Relaxed crystal structures

Na2RuNbO6 (Fm-3m), relaxed in r2SCAN:
{"group": "Fm-3m", "cell": {"a": 7.766}, "sites": [["Na", "8c", 0.25, 0.25, 0.25], ["Nb", "4b", 0.5, 0.5, 0.5], ["Ru", "4a", 0, 0, 0], ["O", "24e", 0.2472, 0, 0]]}

Na2RuTaO6 (Fm-3m), relaxed in r2SCAN:
{"group": "Fm-3m", "cell": {"a": 7.765}, "sites": [["Na", "8c", 0.25, 0.25, 0.25], ["Ta", "4b", 0.5, 0.5, 0.5], ["Ru", "4a", 0, 0, 0], ["O", "24e", 0.2474, 0, 0]]}

Na2RuVO6 (Fm-3m), relaxed in r2SCAN:
{"group": "Fm-3m", "cell": {"a": 7.525}, "sites": [["Na", "8c", 0.25, 0.25, 0.25], ["V", "4b", 0.5, 0.5, 0.5], ["Ru", "4a", 0, 0, 0], ["O", "24e", 0.2536, 0, 0]]}

K2RuTaO6 (P63/mmc), relaxed in r2SCAN:
{"group": "P6_3/mmc", "cell": {"a": 5.663, "c": 18.619}, "sites": [["K", "2a", 0, 0, 0], ["K", "4f", "1/3", "2/3", 0.1381], ["K", "2d", "1/3", "2/3", 0.75], ["Ta", "4f", "1/3", "2/3", 0.5602], ["Ru", "4e", 0, 0, 0.178], ["O", "6g", 0.5, 0, 0], ["O", "12k", 0.8332, 0.6664, 0.1217], ["O", "6h", 0.1456, 0.2912, 0.25]]}
